Relaxed crystal structures

RbMo6Se7 (R-3), relaxed in r2SCAN:
{"group": "R-3", "cell": {"a": 9.706, "c": 24.736}, "sites": [["Rb", "6c", 0, 0, 0.1318], ["Mo", "18f", 0.0132, 0.1642, 0.5444], ["Mo", "18f", 0.019, 0.1642, 0.3623], ["Se", "6c", 0, 0, 0.2805], ["Se", "18f", 0.0059, 0.3746, 0.2964], ["Se", "18f", 0.011, 0.3712, 0.1194]]}

NaMo6Se8 (R-3), relaxed in LDA:
{"group": "R-3", "cell": {"a": 9.373, "c": 11.597}, "sites": [["Na", "3a", 0, 0, 0], ["Mo", "18f", 0.0169, 0.1713, 0.4021], ["Se", "6c", 0, 0, 0.2327], ["Se", "18f", -0.0013, 0.6299, 0.7519]]}

CsMo6Se7 (R-3), relaxed in r2SCAN:
{"group": "R-3", "cell": {"a": 9.833, "c": 24.632}, "sites": [["Cs", "6c", 0, 0, 0.1256], ["Mo", "18f", 0.0139, 0.1626, 0.5446], ["Mo", "18f", 0.0184, 0.1619, 0.3618], ["Se", "6c", 0, 0, 0.2795], ["Se", "18f", 0.0102, 0.3772, 0.2973], ["Se", "18f", 0.0145, 0.3771, 0.1192]]}

DyMo4Tc2Se8 (P-1), relaxed in r2SCAN:
{"group": "P-1", "cell": {"a": 6.712, "b": 6.708, "c": 6.757, "alpha": 89.86, "beta": 88.75, "gamma": 90.01}, "sites": [["Dy", "1a", 0, 0, 0], ["Tc", "2i", 0.4222, 0.5599, 0.2367], ["Mo", "2i", 0.2379, 0.4228, 0.5615], ["Mo", "2i", 0.5583, 0.2386, 0.4215], ["Se", "2i", 0.2372, 0.2392, 0.2379], ["Se", "2i", 0.7502, 0.3716, 0.1162], ["Se", "2i", 0.1237, 0.7495, 0.369], ["Se", "2i", 0.3697, 0.122, 0.753]]}
